Relaxed point defects in SiZn2Se4 (I-4)

Each is one defect in a periodic cell, named by the atoms that it adds and removes. Nearby atoms may have rearranged, and its site needn't be the most stable one. Unless it was free, the lattice is the bulk crystal's, which may come from another functional.

One Zn vacancy (Se36Si9Zn17, net moment 2 μB), relaxed in r2SCAN:
62
Lattice="0 0 -11.0564 -8.1464 -8.1464 -5.5282 0 16.2928 11.0564" pbc="T T T"
Se -7.077 -6.667 -15.241
Se -6.92 -4.363 -12.4
Zn -8.141 -8.121 -11.011
Si -5.461 -5.449 -11.012
Se -6.796 -1.177 -9.651
Se -1.353 -1.178 -9.663
Se -4.052 1.19 -9.673
Se -6.742 -6.675 -9.559
Zn -5.37 -2.649 -8.319
Zn -5.412 2.705 -8.29
Se -6.908 -4.028 -7.024
Se -3.846 -1.292 -6.94
Se -6.963 1.349 -6.946
Se -1.227 1.641 -6.872
Se -3.887 4.063 -6.921
Zn -5.464 -5.43 -5.574
Si -8.132 -2.743 -5.573
Zn -5.448 -0.009 -5.536
Si -2.686 2.727 -5.484
Zn -5.424 5.409 -5.52
Zn -0.005 5.4 -5.482
Si -2.717 8.15 -5.518
Se -4.094 -3.912 -4.145
Se -6.794 -1.545 -4.135
Se -4.085 1.506 -4.13
Se -6.784 3.895 -4.11
Se -4.142 7.012 -4.116
Se -1.356 9.336 -4.106
Se -1.404 3.953 -4.031
Zn -2.776 -0.073 -2.79
Zn -8.141 5.444 -2.766
Zn -2.735 10.866 -2.762
Zn -2.785 5.489 -2.738
Se -1.239 1.305 -1.496
Se -4.3 -1.43 -1.412
Se -6.622 1.359 -1.421
Se -4.254 4.061 -1.405
Se -6.624 6.803 -1.383
Se -1.206 6.801 -1.399
Se -4.26 9.508 -1.392
Se -1.184 12.221 -1.418
Si -5.436 -0.003 -0.01
Si -0.015 0.021 -0.045
Zn -2.683 2.708 -0.046
Si -5.43 5.42 0.01
Zn -2.723 8.162 0.008
Si 0 10.858 0
Zn -2.699 13.58 -0.007
Se -1.069 3.944 1.343
Se -6.791 4.235 1.422
Se -4.004 6.559 1.412
Se -1.363 9.675 1.418
Se -4.062 12.064 1.399
Zn -5.362 8.082 2.79
Zn -0.006 8.127 2.763
Se -6.941 6.77 4.129
Se -1.523 6.768 4.146
Se -3.892 9.509 4.124
Se -1.524 12.212 4.108
Zn 0 10.859 5.529
Si -2.71 13.574 5.519
Se -1.351 14.748 6.933
